Relaxed surfaces of Ba3O2 (I41md)

Miller indices refer to the conventional cell with roughly a = 7.9 Å, c = 12.2 Å. A slab's termination, or an adsorbate's site, needn't be the most stable one. Unless it was free, the lattice is the bulk crystal's, which may come from another functional.

A (110) slab (12 Ba and 8 O atoms), relaxed in RPBE with the first 13 atoms held:
20
Lattice="8.36 0 0 -0.7344 8.3277 0 0 0 27.4651" pbc="T T F"
Ba 7.544 3.899 7.212
O 7.043 1.666 7.546
Ba 7.6 8.199 8.409
Ba 5.094 1.681 9.07
O 6.165 4.147 9.32
Ba 4.201 5.739 9.653
O 5.587 7.89 9.883
Ba 7.88 4.148 11.259
O 3.854 6.14 12.221
Ba 5.937 7.688 12.406
Ba 1.757 7.688 12.559
O -0.326 6.14 12.744
Ba 3.7 4.148 13.706
O 1.401 7.901 15.083
Ba 0.009 5.75 15.308
O 1.977 4.162 15.644
Ba 0.909 1.7 15.884
Ba 3.408 8.217 16.551
O 2.849 1.684 17.417
Ba 3.347 3.922 17.751

A (310) slab with Ba5 beyond the crystal's formula (29 Ba and 16 O atoms), relaxed in r2SCAN+rVV10:
45
Lattice="12.1007 0 0 -6.0504 12.2652 0 0 0 29.096" pbc="T T F"
Ba -0.804 10.161 7.792
Ba 6.38 1.911 8.322
O 0.431 11.91 8.963
Ba 2.737 11.183 9.871
O -1.519 9.493 10.023
Ba -0.955 2.979 10.139
Ba -3.997 9.527 10.343
Ba -0.314 7.325 10.75
O -1.511 5.178 11.322
Ba -0.743 11.597 11.321
Ba 8.164 5.693 11.378
O 1.696 11.792 11.969
Ba 3.214 3.663 12.141
O 7.728 8.021 12.278
O 10.813 2.094 12.415
Ba 5.176 8.034 12.746
Ba 8.287 1.847 12.85
Ba 11.979 0.003 13.295
Ba -0.654 4.246 13.573
O 1.923 4.295 14.041
O 4.744 10.15 14.053
Ba 2.216 10.544 14.063
Ba -3.241 8.586 14.548
Ba 2.216 6.628 15.033
O 4.744 7.022 15.043
O 7.973 0.611 15.055
Ba 5.396 0.66 15.523
Ba 5.929 4.903 15.801
Ba 2.236 3.059 16.246
Ba 5.176 9.138 16.35
O 4.762 2.812 16.681
O -4.372 9.151 16.818
Ba 9.264 1.244 16.955
O 1.696 5.38 17.127
Ba -3.937 11.478 17.718
Ba -0.743 5.574 17.775
O -1.511 11.993 17.774
Ba -0.314 9.847 18.346
Ba 8.104 7.644 18.753
Ba 5.095 1.927 18.957
O -1.519 7.679 19.073
Ba 2.737 5.988 19.225
O 0.431 5.261 20.133
Ba 0.33 2.995 20.774
Ba -0.804 7.01 21.304

A (310) slab with Ba3 beyond the crystal's formula (27 Ba and 16 O atoms), relaxed in r2SCAN+rVV10:
43
Lattice="12.1007 0 0 -6.0504 12.2652 0 0 0 27.0133" pbc="T T F"
Ba 5.11 7.818 7.949
O 10.165 0.75 8.165
Ba -5.852 12.015 8.227
Ba 2.64 11.268 8.91
Ba 9.23 2.743 8.985
O 4.91 10.022 8.986
Ba -2.849 8.534 10.029
O 4.522 7.043 10.224
O 7.882 1.056 10.345
Ba 2.028 6.927 10.353
Ba 5.374 0.781 10.509
Ba 5.763 5.003 11.101
Ba 5.416 9.199 11.339
Ba 2.114 3.176 11.59
O 4.578 2.886 11.751
O -4.101 9.233 11.922
O 1.673 5.515 12.333
Ba 8.975 1.094 12.587
O -1.181 11.994 12.805
Ba -0.867 5.46 12.943
Ba -3.707 11.576 12.874
Ba -0.047 9.812 13.507
Ba 5.183 1.899 14.07
Ba -3.707 8.048 14.139
O -1.181 7.631 14.209
Ba 2.925 6.266 14.426
O 7.723 1.845 14.68
O -4.101 10.391 15.091
O -1.472 4.473 15.262
Ba 8.164 4.184 15.423
Ba 5.416 10.425 15.674
Ba -0.287 2.356 15.913
Ba -0.677 6.578 16.504
Ba 8.079 0.432 16.66
O 1.832 6.303 16.668
O 10.572 0.316 16.79
Ba -2.849 11.091 16.985
Ba 3.18 4.616 18.029
O 4.91 9.603 18.027
Ba 2.64 8.357 18.104
O 4.115 6.609 18.849
Ba 6.249 7.61 18.787
Ba 5.11 11.806 19.065

A (310) slab with Ba11 beyond the crystal's formula (56 Ba and 30 O atoms), relaxed in r2SCAN+rVV10:
86
Lattice="12.1007 0 0 0 24.5305 0 0 0 29.096" pbc="T T F"
Ba 11.025 8.849 7.627
Ba 5.289 22.602 7.868
Ba 6.409 2.084 8.463
O 6.523 24.341 9.066
Ba 3.208 10.789 9.636
O 10.696 9.411 9.868
Ba 5.12 15.357 10.018
Ba 8.829 23.603 9.967
O 4.575 21.91 10.093
Ba 2.1 21.983 10.437
Ba 11.284 3.084 10.452
Ba 8.243 9.686 10.542
Ba 11.614 11.668 10.592
Ba 5.738 19.703 10.757
Ba 11.943 7.353 11.139
O 4.524 17.513 11.23
Ba 2.113 18.078 11.237
Ba 8.289 5.769 11.306
O 1.857 11.632 11.423
Ba 5.345 23.994 11.416
O 10.688 5.271 11.66
Ba 9.226 15.975 11.977
O 7.776 24.153 12.075
O 7.858 8.04 12.313
O 4.727 14.387 12.25
O 1.709 20.34 12.263
Ba 3.182 3.76 12.508
Ba 2.234 14.008 12.468
O 10.848 2.188 12.719
Ba 11.246 20.381 12.728
Ba 5.277 7.932 12.813
Ba 8.308 1.927 13.012
Ba 5.902 12.278 13.152
Ba 12.013 0.077 13.524
Ba 5.366 16.511 13.463
Ba 2.246 10.461 13.708
O 4.77 10.146 13.949
O 7.966 16.533 13.903
Ba 11.394 4.334 13.966
O 10.817 22.439 14.129
Ba 8.29 22.853 14.141
O 1.888 4.362 14.443
Ba 9.013 8.586 14.548
Ba 2.836 20.851 14.548
O 1.888 12.809 14.653
Ba 8.29 18.849 14.955
O 10.817 19.263 14.967
O 4.77 7.026 15.147
Ba 11.394 12.838 15.13
O 7.966 0.638 15.193
Ba 2.246 6.711 15.388
Ba 5.366 0.66 15.633
Ba 12.013 17.095 15.572
Ba 5.902 4.893 15.944
Ba 8.308 15.245 16.084
Ba 5.277 9.24 16.283
O 10.848 14.984 16.377
Ba 11.246 21.321 16.368
Ba 2.234 3.163 16.628
Ba 3.182 13.411 16.588
O 4.727 2.785 16.846
O 7.858 9.132 16.783
O 1.709 21.362 16.833
O 7.776 17.549 17.021
Ba 9.226 1.196 17.118
O 10.688 11.9 17.436
O 1.857 5.54 17.673
Ba 5.345 17.708 17.68
Ba 8.289 11.403 17.79
Ba 2.113 23.624 17.859
O 4.524 24.189 17.866
Ba 11.943 9.818 17.957
Ba 5.738 21.999 18.339
Ba 11.614 5.503 18.504
Ba 8.243 7.485 18.554
Ba 11.284 14.087 18.644
Ba 2.1 19.719 18.659
O 4.575 19.792 19.003
Ba 5.12 1.814 19.078
Ba 8.829 18.099 19.129
O 10.696 7.76 19.228
Ba 3.208 6.382 19.46
O 6.523 17.36 20.03
Ba 6.409 15.088 20.633
Ba 5.289 19.1 21.228
Ba 11.025 8.322 21.469

A (310) slab with Ba10 beyond the crystal's formula (64 Ba and 36 O atoms), relaxed in r2SCAN+rVV10:
100
Lattice="12.1007 0 0 0 24.5305 0 0 0 29.2265" pbc="T T F"
Ba 11.14 20.148 7.828
Ba 4.734 7.123 8.024
Ba 0.438 24.191 8.163
Ba 2.564 11.122 8.735
O 10.977 22.481 8.81
Ba 9.009 3.017 8.917
Ba 8.668 23.539 8.872
Ba 2.981 15.29 8.976
O 3.715 9.088 9.089
Ba 9.306 8.518 9.708
Ba 3.229 20.8 9.893
O 1.966 13.404 10.038
O 7.986 1.158 10.074
O 10.567 19.474 10.098
Ba 11.498 13.146 10.304
Ba 5.39 0.793 10.415
O 4.668 6.7 10.439
Ba 8.105 19.37 10.463
Ba 2.249 7.419 10.704
Ba 5.483 9.122 10.98
Ba 11.733 17.409 11.049
Ba 11.499 21.586 11.211
Ba 2.271 3.449 11.278
Ba 5.992 4.921 11.375
Ba 8.156 15.568 11.386
O 10.603 15.203 11.54
O 8.054 9.27 11.565
O 4.637 2.823 11.731
O 1.937 21.543 11.755
Ba 9.074 1.18 12.446
Ba 3.012 13.345 12.4
O 7.786 17.814 12.386
O 1.78 5.587 12.453
Ba 8.357 11.601 12.595
O 10.885 12.067 12.552
Ba 2.314 23.905 12.693
O 4.868 24.231 12.675
Ba 11.353 5.485 12.87
Ba 5.212 17.762 12.858
Ba 12.009 9.924 13.358
Ba 6.025 22.099 13.358
Ba 8.392 8.095 13.827
Ba 11.285 14.177 13.847
Ba 5.264 1.8 14.013
O 10.89 7.739 14.016
O 4.781 19.975 14.043
Ba 2.265 20.383 13.986
O 1.715 14.087 14.378
O 7.832 1.866 14.491
Ba 2.973 6.133 14.613
Ba 8.908 18.398 14.613
O 7.832 10.399 14.735
O 1.715 22.708 14.848
O 10.89 4.526 15.211
Ba 5.264 10.466 15.214
Ba 2.265 16.413 15.24
O 4.781 16.821 15.183
Ba 8.392 4.17 15.399
Ba 11.285 22.619 15.38
Ba 12.009 2.341 15.868
Ba 6.025 14.696 15.868
Ba 11.353 6.78 16.356
Ba 5.212 19.033 16.368
Ba 2.314 12.891 16.534
Ba 8.357 0.665 16.632
O 4.868 12.564 16.552
O 10.885 0.199 16.674
O 1.78 6.678 16.774
Ba 9.074 11.085 16.78
O 7.786 18.982 16.84
Ba 3.012 23.451 16.826
O 4.637 9.442 17.496
O 1.937 15.252 17.472
O 8.054 2.995 17.662
O 10.603 21.593 17.687
Ba 8.156 21.228 17.841
Ba 5.992 7.344 17.852
Ba 2.271 8.816 17.948
Ba 11.499 15.209 18.015
Ba 5.483 3.143 18.246
Ba 11.733 19.387 18.177
Ba 2.249 4.846 18.522
O 4.668 5.565 18.787
Ba 5.39 11.473 18.812
Ba 8.105 17.426 18.763
Ba 11.498 23.65 18.922
O 10.567 17.321 19.128
O 7.986 11.108 19.153
O 1.966 23.392 19.189
Ba 3.229 15.996 19.333
Ba 9.306 3.747 19.518
O 3.715 3.177 20.137
Ba 9.009 9.248 20.31
Ba 2.981 21.506 20.251
Ba 8.668 13.257 20.355
O 10.977 14.314 20.416
Ba 2.564 1.143 20.492
Ba 0.438 12.604 21.063
Ba 4.734 5.142 21.202
Ba 11.14 16.648 21.398

A (310) slab with Ba7 beyond the crystal's formula (31 Ba and 16 O atoms), relaxed in r2SCAN+rVV10:
47
Lattice="12.1007 0 0 -6.0504 12.2652 0 0 0 28.0652" pbc="T T F"
Ba 3.107 3.766 8.252
Ba 5.235 7.833 8.506
Ba 8.04 2.381 8.576
Ba 6.159 12.008 8.916
Ba -0.495 4.854 9.201
Ba 2.328 10.787 9.523
O 4.754 10.125 9.562
O 1.758 4.594 10.061
O 7.723 0.828 10.364
Ba -2.821 8.654 10.567
O 4.794 7.048 10.775
Ba 5.193 0.66 10.965
Ba 2.314 6.834 11.302
Ba 5.939 4.92 11.559
Ba 5.436 9.217 11.921
O 4.668 2.81 12.222
Ba 2.15 3.204 12.211
O -4.132 9.272 12.467
Ba 9.059 1.41 12.565
O -1.259 11.899 13.282
O 1.807 5.449 13.359
Ba -3.758 11.599 13.429
Ba -0.75 5.55 13.588
Ba -0.021 9.812 14.033
Ba 5.301 1.809 14.478
Ba -3.758 8.025 14.636
O 7.858 1.91 14.706
O -1.259 7.726 14.783
Ba 3.009 5.949 15.5
O -4.132 10.353 15.598
O -1.382 4.549 15.843
Ba 8.2 4.155 15.854
Ba 5.436 10.407 16.144
Ba -0.112 2.439 16.507
Ba 8.365 0.525 16.763
Ba -0.857 6.699 17.101
O 10.844 0.312 17.29
Ba -2.821 10.971 17.499
O 1.672 6.531 17.701
O 7.808 2.765 18.004
Ba 2.328 8.838 18.543
O 4.754 9.499 18.504
Ba 5.555 2.505 18.864
Ba 6.159 7.616 19.149
Ba 1.99 4.978 19.489
Ba 5.235 11.792 19.559
Ba 9.157 3.593 19.813

A (310) slab with Ba15 beyond the crystal's formula (66 Ba and 34 O atoms), relaxed in r2SCAN+rVV10:
100
Lattice="12.1007 0 0 0 24.5305 0 0 0 29.2265" pbc="T T F"
Ba 5.095 7.747 7.807
Ba 11.195 20.075 7.809
Ba 6.463 11.919 8.276
Ba 0.414 24.141 8.279
Ba 2.638 11.033 8.409
O 4.861 10.137 8.731
Ba 3.704 16.013 8.675
Ba 8.95 2.97 8.904
O 11 22.366 8.875
Ba 8.669 23.415 8.908
Ba 9.122 8.44 9.932
Ba 3.254 20.814 9.918
O 7.973 1.063 10.025
O 10.587 19.272 10.025
O 4.432 7.125 10.07
Ba 11.083 12.935 10.233
Ba 5.345 0.823 10.295
Ba 1.962 6.922 10.344
Ba 8.104 19.156 10.368
Ba 11.798 17.145 10.834
Ba 5.625 5.08 11.067
Ba 5.267 9.257 11.202
Ba 11.48 21.374 11.247
Ba 2.066 3.179 11.52
O 10.542 15.036 11.48
O 4.538 2.87 11.593
Ba 8.09 15.463 11.562
O 7.8 9.205 11.775
O 1.919 21.506 11.786
Ba 9.083 1.111 12.392
O 1.674 5.5 12.379
Ba 3.202 13.544 12.385
O 7.801 17.802 12.438
O 10.783 11.922 12.506
O 4.881 24.251 12.54
Ba 8.258 11.563 12.711
Ba 2.334 23.837 12.725
Ba 11.218 5.478 12.866
Ba 5.249 17.798 12.869
Ba 12.019 9.815 13.217
Ba 6.012 22.096 13.275
Ba 11.416 14.045 13.727
Ba 5.253 1.836 13.85
O 10.787 7.713 14.021
Ba 8.25 8.07 13.998
O 4.765 20.004 14.043
Ba 2.249 20.314 13.995
O 7.775 1.88 14.338
O 1.864 14.15 14.317
Ba 2.786 6.133 14.613
Ba 8.992 18.398 14.613
O 7.775 10.385 14.888
O 1.864 22.645 14.91
Ba 8.25 4.196 15.228
O 10.787 4.552 15.206
Ba 2.249 16.481 15.232
O 4.765 16.792 15.183
Ba 5.253 10.43 15.376
Ba 11.416 22.75 15.5
Ba 12.019 2.45 16.009
Ba 6.012 14.699 15.952
Ba 11.218 6.787 16.36
Ba 5.249 18.998 16.358
Ba 8.258 0.703 16.516
Ba 2.334 12.959 16.501
O 10.783 0.343 16.72
O 4.881 12.544 16.687
O 1.674 6.765 16.848
Ba 9.083 11.154 16.835
O 7.801 18.994 16.789
Ba 3.202 23.251 16.842
O 1.919 15.29 17.44
O 7.8 3.061 17.452
O 4.538 9.396 17.633
Ba 2.066 9.086 17.707
Ba 8.09 21.333 17.665
O 10.542 21.759 17.746
Ba 5.267 3.008 18.025
Ba 11.48 15.422 17.979
Ba 5.625 7.185 18.16
Ba 11.798 19.651 18.393
Ba 1.962 5.344 18.882
Ba 5.345 11.442 18.932
Ba 8.104 17.64 18.859
Ba 11.083 23.86 18.993
O 4.432 5.14 19.157
O 7.973 11.202 19.201
O 10.587 17.523 19.201
Ba 9.122 3.825 19.295
Ba 3.254 15.982 19.309
Ba 8.95 9.295 20.322
Ba 8.669 13.381 20.319
O 11 14.429 20.351
O 4.861 2.128 20.496
Ba 3.704 20.782 20.551
Ba 2.638 1.232 20.817
Ba 0.414 12.655 20.948
Ba 6.463 0.347 20.95
Ba 5.095 4.518 21.42
Ba 11.195 16.721 21.418

A (310) slab with Ba6 beyond the crystal's formula (27 Ba and 14 O atoms), relaxed in r2SCAN+rVV10:
41
Lattice="12.1007 0 0 -6.0504 12.2652 0 0 0 29.096" pbc="T T F"
Ba -1.073 9.076 7.672
Ba 3.249 10.986 9.706
O -1.366 9.593 9.926
Ba -0.771 3.193 10.358
Ba -3.807 9.866 10.649
Ba -0.453 11.835 10.683
Ba -0.156 7.462 11.13
Ba 8.3 5.885 11.156
O 1.885 11.752 11.511
O -1.421 5.348 11.565
O 7.899 8.084 12.292
Ba 3.156 3.816 12.369
Ba 8.318 1.829 12.633
O 10.816 2.215 12.576
Ba 5.301 8.006 12.789
Ba 11.992 0.088 13.381
Ba 2.271 10.503 13.759
Ba -0.731 4.345 13.862
O 4.798 10.169 14.022
O 1.884 4.346 14.32
Ba -3.058 8.586 14.548
O 7.935 0.56 14.776
O 4.798 7.002 15.074
Ba 5.319 0.561 15.234
Ba 2.271 6.668 15.337
Ba 5.941 4.818 15.715
Ba 5.301 9.165 16.307
O 4.765 2.691 16.52
Ba 2.268 3.077 16.463
Ba 9.207 1.091 16.727
O -4.201 9.087 16.804
O -1.421 11.823 17.531
O 1.885 5.42 17.585
Ba -3.8 11.286 17.94
Ba -0.156 9.709 17.966
Ba -0.453 5.336 18.413
Ba 8.294 7.305 18.447
Ba 5.28 1.713 18.738
O -1.366 7.579 19.17
Ba 3.249 6.185 19.39
Ba -1.073 8.095 21.424

A (310) slab with Ba3 beyond the crystal's formula (27 Ba and 16 O atoms), relaxed in r2SCAN+rVV10:
43
Lattice="12.1007 0 0 -6.0504 12.2652 0 0 0 26.904" pbc="T T F"
Ba 2.67 1.607 7.78
Ba 3.087 10.962 8.664
Ba -0.803 2.982 9.157
Ba -3.761 9.201 9.165
O 1.638 2.885 9.369
O -1.453 9.087 9.718
Ba -0.043 7.155 9.766
Ba -0.662 11.25 10.346
O -1.373 5.124 10.448
Ba 8.32 5.658 10.553
O 1.9 11.598 10.562
Ba 3.069 3.702 11.193
O 7.772 7.946 11.306
O 10.769 1.965 11.413
Ba 8.266 1.697 11.511
Ba 5.272 7.973 11.684
Ba -6.015 12.195 12.006
Ba -0.717 4.081 12.691
Ba 2.335 10.497 12.835
O 4.849 10.163 12.899
O 1.779 4.364 13.227
Ba -3.036 8.586 13.452
O 7.83 0.542 13.677
O 4.849 7.009 14.005
Ba 2.335 6.674 14.069
Ba 5.333 0.825 14.213
Ba 6.086 4.977 14.898
Ba 5.272 9.198 15.22
Ba 2.216 3.209 15.393
O 4.718 2.941 15.491
O -4.329 9.226 15.598
Ba 9.119 1.204 15.711
O 1.9 5.573 16.342
Ba -3.781 11.513 16.351
O -1.373 12.047 16.456
Ba -0.662 5.921 16.558
Ba -0.043 10.016 17.138
O -1.453 8.084 17.186
O 7.688 2.021 17.535
Ba 5.248 1.924 17.746
Ba -3.761 7.97 17.739
Ba 3.087 6.209 18.24
Ba 8.72 3.3 19.124

A (310) slab with Ba9 beyond the crystal's formula (33 Ba and 16 O atoms), relaxed in r2SCAN+rVV10:
49
Lattice="12.1007 0 0 -6.0504 12.2652 0 0 0 29.2265" pbc="T T F"
Ba 5.256 6.976 7.817
Ba 0.618 0.204 8.26
Ba 2.302 11.444 8.637
Ba 8.869 3.208 8.937
Ba -2.898 8.682 9.835
O 7.881 1.185 9.924
O 4.556 6.994 10.074
Ba 5.275 0.924 10.374
Ba 2.051 7.03 10.386
Ba 5.441 9.161 11.169
Ba 5.692 5.079 11.389
Ba 2.097 3.249 11.556
O 4.555 2.907 11.789
O -4.165 9.297 11.769
Ba 9.079 1.111 12.284
O 1.721 5.576 12.374
O -1.192 11.996 12.612
Ba -3.736 11.631 12.723
Ba -0.855 5.522 12.837
Ba -0.044 9.834 13.274
Ba 5.288 1.786 13.988
Ba -3.756 8.133 13.99
O -1.239 7.715 14.059
O 7.85 1.818 14.322
Ba 2.818 6.133 14.613
O -4.25 10.447 14.904
Ba 8.345 4.132 15.237
O -1.239 4.55 15.167
Ba 5.288 10.479 15.238
Ba -0.044 2.431 15.952
Ba -0.855 6.744 16.39
Ba 8.364 0.635 16.503
O 10.909 0.269 16.615
O 1.721 6.689 16.852
Ba -3.021 11.154 16.942
O 4.555 9.359 17.438
O 7.936 2.968 17.458
Ba 2.097 9.016 17.671
Ba 5.692 7.187 17.838
Ba 5.441 3.105 18.058
Ba 2.051 5.235 18.84
Ba 5.275 11.342 18.852
O 4.556 5.272 19.153
O -4.22 11.08 19.303
Ba 9.202 3.583 19.391
Ba -3.232 9.058 20.29
Ba 2.302 0.821 20.589
Ba 0.618 12.062 20.967
Ba 5.256 5.29 21.409

A (110) slab with H added as an adsorbate (12 Ba, 1 H and 8 O atoms), relaxed in RPBE with the first 13 atoms held:
21
Lattice="8.36 0 0 -0.7344 8.3277 0 0 0 27.4651" pbc="T T F"
Ba 7.544 3.899 7.212
O 7.043 1.666 7.546
Ba 7.6 8.199 8.409
Ba 5.094 1.681 9.07
O 6.165 4.147 9.32
Ba 4.201 5.739 9.653
O 5.587 7.89 9.883
Ba 7.88 4.148 11.259
O 3.854 6.14 12.221
Ba 5.937 7.688 12.406
Ba 1.757 7.688 12.559
O -0.326 6.14 12.744
Ba 3.7 4.148 13.706
O 1.301 8.016 15.037
O 1.892 4.075 15.416
Ba 0.029 5.815 15.41
Ba 0.718 1.76 15.778
Ba 2.979 8.157 16.912
O 2.459 1.771 17.508
Ba 3.118 4.017 17.679
H 1.586 6.13 17.806

A (110) slab with H added as an adsorbate (12 Ba, 1 H and 8 O atoms), relaxed in RPBE with the first 13 atoms held:
21
Lattice="8.36 0 0 -0.7344 8.3277 0 0 0 27.4651" pbc="T T F"
Ba 7.544 3.899 7.212
O 7.043 1.666 7.546
Ba 7.6 8.199 8.409
Ba 5.094 1.681 9.07
O 6.165 4.147 9.32
Ba 4.201 5.739 9.653
O 5.587 7.89 9.883
Ba 7.88 4.148 11.259
O 3.854 6.14 12.221
Ba 5.937 7.688 12.406
Ba 1.757 7.688 12.559
O -0.326 6.14 12.744
Ba 3.7 4.148 13.706
O 1.549 7.869 15.025
Ba -0.029 5.808 15.303
H 6.375 8.01 15.36
O 1.93 4.118 15.566
Ba 0.907 1.586 15.822
Ba 3.608 8.31 16.39
O 2.901 1.644 17.343
Ba 3.189 3.894 17.745

A (110) slab with H added as an adsorbate (12 Ba, 1 H and 8 O atoms), relaxed in RPBE with the first 13 atoms held:
21
Lattice="8.36 0 0 -0.7344 8.3277 0 0 0 27.4651" pbc="T T F"
Ba 7.544 3.899 7.212
O 7.043 1.666 7.546
Ba 7.6 8.199 8.409
Ba 5.094 1.681 9.07
O 6.165 4.147 9.32
Ba 4.201 5.739 9.653
O 5.587 7.89 9.883
Ba 7.88 4.148 11.259
O 3.854 6.14 12.221
Ba 5.937 7.688 12.406
Ba 1.757 7.688 12.559
O -0.326 6.14 12.744
Ba 3.7 4.148 13.706
O 1.395 7.801 15.089
Ba -0.028 5.681 15.309
O 1.978 4.116 15.619
H 5.122 5.462 15.661
Ba 1.023 1.662 15.951
Ba 3.451 8.006 16.513
O 3.073 1.641 17.3
Ba 3.665 3.872 17.541

A (310) slab (30 Ba and 20 O atoms), relaxed in r2SCAN+rVV10 with the first 21 atoms held:
50
Lattice="12.1007 0 0 -6.0504 12.2652 0 0 0 29.8156" pbc="T T F"
Ba 2.994 3.68 12.455
O 7.836 7.885 12.806
O 10.861 2.102 12.981
Ba 8.339 1.742 13.101
Ba 5.314 8.005 13.166
Ba 12.069 0 13.681
Ba -0.736 4.26 14.197
Ba 2.289 10.523 14.262
O 4.81 10.164 14.382
O 1.785 4.38 14.556
Ba -3.057 8.586 14.908
O 7.836 0.526 15.259
O 4.81 7.008 15.434
Ba 5.314 0.646 15.619
Ba 2.289 6.648 15.554
Ba 6.019 4.906 16.134
Ba 5.314 9.166 16.65
Ba 2.289 3.164 16.715
O 4.81 2.804 16.835
O -4.265 9.286 17.009
Ba 9.044 1.227 17.361
Ba -0.875 10.29 8.092
Ba 6.441 1.506 8.455
Ba 2.202 1.236 9.044
O 1.046 11.486 8.979
O 4.395 0.239 9.098
Ba 3.125 11.008 10.076
O -1.323 9.365 10.37
O 1.579 2.852 10.708
Ba -0.824 3.083 10.679
Ba -3.733 9.378 10.851
Ba -0.131 7.32 11.185
Ba -0.49 11.625 11.345
Ba 8.267 5.618 11.849
O -1.397 5.3 11.939
O 1.961 11.72 12.124
O 1.957 5.435 17.716
O -1.142 11.973 17.958
Ba -0.543 5.629 18.39
Ba -3.43 11.131 18.488
Ba 0.064 9.788 18.634
Ba 8.133 7.523 18.895
O 7.745 2.358 19.04
Ba 5.361 1.959 19.135
Ba 2.801 6.557 19.707
O -2.244 9.177 19.65
O 0.512 7.433 19.855
O -2.405 5.926 20.129
Ba 8.67 3.778 20.719
Ba -1.305 7.711 21.434

A (310) slab (48 Ba and 32 O atoms), relaxed in r2SCAN+rVV10 with the first 21 atoms held:
80
Lattice="12.1007 0 0 -6.0504 12.2652 0 0 0 37.1747" pbc="T T F"
Ba 6.019 4.906 16.134
Ba 5.314 9.166 16.65
Ba 2.289 3.164 16.715
O 4.81 2.804 16.835
O -4.265 9.286 17.009
Ba 9.044 1.227 17.361
O 1.785 5.432 17.712
O -1.24 11.914 17.887
Ba -3.761 11.554 18.007
Ba -0.736 5.552 18.072
Ba -0.032 9.812 18.587
Ba 5.314 1.807 19.103
Ba -3.761 8.07 19.168
O -1.24 7.711 19.288
O 7.836 1.927 19.463
Ba 2.994 6.133 19.814
O -4.265 10.338 20.165
O -1.24 4.555 20.34
Ba 8.339 4.195 20.46
Ba 5.314 10.458 20.525
Ba -0.032 2.453 21.04
Ba -0.859 10.31 8.153
Ba 6.428 1.53 8.52
Ba 2.199 1.269 9.057
O 1.042 11.526 9.056
O 4.375 0.248 9.163
Ba 3.101 11.036 10.173
O -1.314 9.401 10.434
Ba -0.853 3.088 10.666
O 1.549 2.834 10.766
Ba -3.755 9.441 10.805
Ba -0.149 7.35 11.249
Ba -0.52 11.653 11.42
Ba 8.248 5.655 11.731
O -1.423 5.294 11.924
O 1.927 11.723 12.234
Ba 3.005 3.709 12.455
O 7.812 7.924 12.676
O 10.788 2.11 12.985
Ba 5.262 7.989 13.116
Ba 8.301 1.773 13.178
Ba 12.07 0.042 13.609
Ba -0.757 4.258 14.161
O 4.852 10.159 14.34
Ba 2.3 10.511 14.348
O 1.767 4.382 14.575
Ba -3.111 8.574 14.901
O 7.804 0.521 15.331
O 4.813 7.017 15.408
Ba 5.286 0.629 15.602
Ba 2.276 6.643 15.55
Ba 8.316 0.702 21.616
Ba -0.73 6.72 21.569
O 10.845 0.376 21.713
O 1.801 6.765 21.922
Ba -3.089 11.025 22.298
O 7.805 2.973 22.593
O 4.844 9.464 22.788
Ba 2.338 9.055 22.86
Ba 5.297 3.031 23.162
Ba 5.966 7.295 23.472
Ba 5.3 11.685 24.032
Ba 2.258 5.536 24.123
O 4.761 5.248 24.249
O -4.336 11.555 24.408
Ba 9.105 3.685 24.631
O 1.948 7.859 25.033
O 4.879 2.139 25.477
Ba -0.542 8.211 25.612
Ba 2.618 1.167 25.919
Ba 0.119 12.255 26.137
Ba -4.005 9.811 26.276
O 7.797 4.716 26.369
Ba 5.407 4.427 26.58
O -2.23 11.486 26.993
Ba 2.807 8.924 27.052
O 0.548 9.861 27.217
O -2.343 8.255 27.441
Ba 8.944 6.025 28.014
Ba -1.295 10.03 28.79

A (105) slab (30 Ba and 20 O atoms), relaxed in r2SCAN+rVV10 with the first 23 atoms held:
50
Lattice="7.7572 0 0 -3.8786 20.315 0 0 0 29.1485" pbc="T T F"
O 0 0.746 12.504
Ba 1.836 2.484 12.49
Ba 5.921 2.484 12.49
Ba 3.879 12.543 12.521
O 2.215 10.64 12.586
O 5.542 10.64 12.586
Ba 3.879 9.037 13.614
Ba 0 11 13.74
O 3.879 16.831 13.824
Ba 3.879 19.306 14.318
Ba 3.879 5.138 14.831
O 3.879 13.656 14.815
Ba -2.042 15.393 14.8
Ba 2.042 15.393 14.8
O 2.215 3.235 14.897
O 5.542 3.235 14.897
Ba 3.879 1.632 15.925
Ba 0 3.595 16.05
O 3.879 9.426 16.134
Ba 3.879 11.901 16.628
O 3.879 6.25 17.125
Ba 2.042 7.988 17.111
Ba 5.715 7.988 17.111
Ba 0 7.272 7.84
Ba 0 3.762 8.936
O 1.458 5.72 8.964
O 6.299 5.72 8.964
Ba 3.879 5.782 9.509
O 0 8.695 9.924
Ba -1.87 10.17 10.177
Ba 1.87 10.17 10.177
Ba 3.879 19.941 10.209
O -2.317 18.249 10.818
O 2.317 18.249 10.818
Ba 3.879 16.504 11.257
O 0 3.807 11.427
Ba 0 6.364 11.359
Ba 0 18.48 11.543
O -1.776 15.794 17.214
O 1.776 15.794 17.214
Ba 0 17.701 17.688
O 3.879 2.188 18.487
Ba 0 14.335 18.467
Ba 3.879 16.212 18.461
Ba 3.879 4.6 18.987
Ba 2.04 0.797 19.465
Ba 5.717 0.797 19.465
O 0 19.558 19.67
O 0 16.342 19.804
Ba 0 17.836 21.483
